Relaxed crystal structures

Lu2TiO5 (C2/c), relaxed in r2SCAN:
{"group": "C2/c", "cell": {"a": 11.428, "b": 5.192, "c": 7.388, "beta": 113.74}, "sites": [["Lu", "8f", 0.1395, 0.489, 0.2552], ["Ti", "4a", 0, 0, 0], ["O", "4e", 0, 0.1689, 0.25], ["O", "8f", 0.0741, 0.3188, -0.0416], ["O", "8f", 0.1704, 0.1501, 0.6405]]}

Lu2HfO5 (C2/c), relaxed in r2SCAN:
{"group": "C2/c", "cell": {"a": 11.436, "b": 5.439, "c": 7.555, "beta": 112.64}, "sites": [["Lu", "8f", 0.1379, 0.4974, 0.243], ["Hf", "4a", 0, 0, 0], ["O", "4e", 0, 0.1839, 0.25], ["O", "8f", 0.0756, 0.33, -0.0466], ["O", "8f", 0.1772, 0.1524, 0.6479]]}

Cr2TiO5 (C2/c), relaxed in r2SCAN:
{"group": "C2/c", "cell": {"a": 9.754, "b": 5.006, "c": 7.132, "beta": 111.73}, "sites": [["Cr", "8f", 0.1228, 0.5061, 0.2133], ["Ti", "4a", 0, 0, 0], ["O", "4e", 0, 0.1923, 0.25], ["O", "8f", 0.0836, 0.337, -0.054], ["O", "8f", 0.1883, 0.152, 0.653]]}

UCm2O5 (R-3m), relaxed in r2SCAN:
{"group": "R-3m", "cell": {"a": 3.815, "c": 27.555}, "sites": [["Cm", "6c", 0, 0, 0.2201], ["U", "3a", 0, 0, 0], ["O", "3b", 0, 0, 0.5], ["O", "6c", 0, 0, 0.0887], ["O", "6c", 0, 0, 0.3048]]}

ThCm2O5 (R-3m), relaxed in r2SCAN:
{"group": "R-3m", "cell": {"a": 3.875, "c": 27.509}, "sites": [["Cm", "6c", 0, 0, 0.2192], ["Th", "3a", 0, 0, 0], ["O", "3b", 0, 0, 0.5], ["O", "6c", 0, 0, 0.0904], ["O", "6c", 0, 0, 0.3036]]}

NpCm2O5 (R-3m), relaxed in r2SCAN:
{"group": "R-3m", "cell": {"a": 3.8, "c": 27.56}, "sites": [["Cm", "6c", 0, 0, 0.2204], ["Np", "3a", 0, 0, 0], ["O", "3b", 0, 0, 0.5], ["O", "6c", 0, 0, 0.0884], ["O", "6c", 0, 0, 0.3052]]}

Lu2HfO5 (Cc), relaxed in r2SCAN:
{"group": "Cc", "cell": {"a": 11.065, "b": 5.589, "c": 7.561, "beta": 110.89}, "sites": [["Lu", "4a", 0, -0.0027, 0], ["Hf", "4a", 0.1315, 0.4986, 0.2287], ["Lu", "4a", 0.8618, 0.4985, 0.2787], ["O", "4a", 0.0067, 0.2148, 0.252], ["O", "4a", 0.0866, 0.3513, -0.0446], ["O", "4a", 0.1833, 0.1766, 0.6639], ["O", "4a", 0.9294, 0.3459, 0.5658], ["O", "4a", 0.8059, 0.1495, 0.8436]]}

La2HfO5 (C2/c), relaxed in r2SCAN:
{"group": "C2/c", "cell": {"a": 11.719, "b": 5.624, "c": 7.889, "beta": 110.49}, "sites": [["La", "8f", 0.1712, 0.4739, 0.3325], ["Hf", "4a", 0, 0, 0], ["O", "4e", 0, 0.1319, 0.25], ["O", "8f", 0.1366, 0.2476, 0.0346], ["O", "8f", 0.1473, 0.2408, 0.6031]]}

PuCm2O5 (R-3m), relaxed in r2SCAN:
{"group": "R-3m", "cell": {"a": 3.802, "c": 27.382}, "sites": [["Cm", "6c", 0, 0, 0.2206], ["Pu", "3a", 0, 0, 0], ["O", "3b", 0, 0, 0.5], ["O", "6c", 0, 0, 0.0883], ["O", "6c", 0, 0, 0.3059]]}

PuCm2O5 (R-3m), relaxed in PBEsol:
{"group": "R-3m", "cell": {"a": 3.746, "c": 27.143}, "sites": [["Cm", "6c", 0, 0, 0.2203], ["Pu", "3a", 0, 0, 0], ["O", "3b", 0, 0, 0.5], ["O", "6c", 0, 0, 0.0878], ["O", "6c", 0, 0, 0.3056]]}
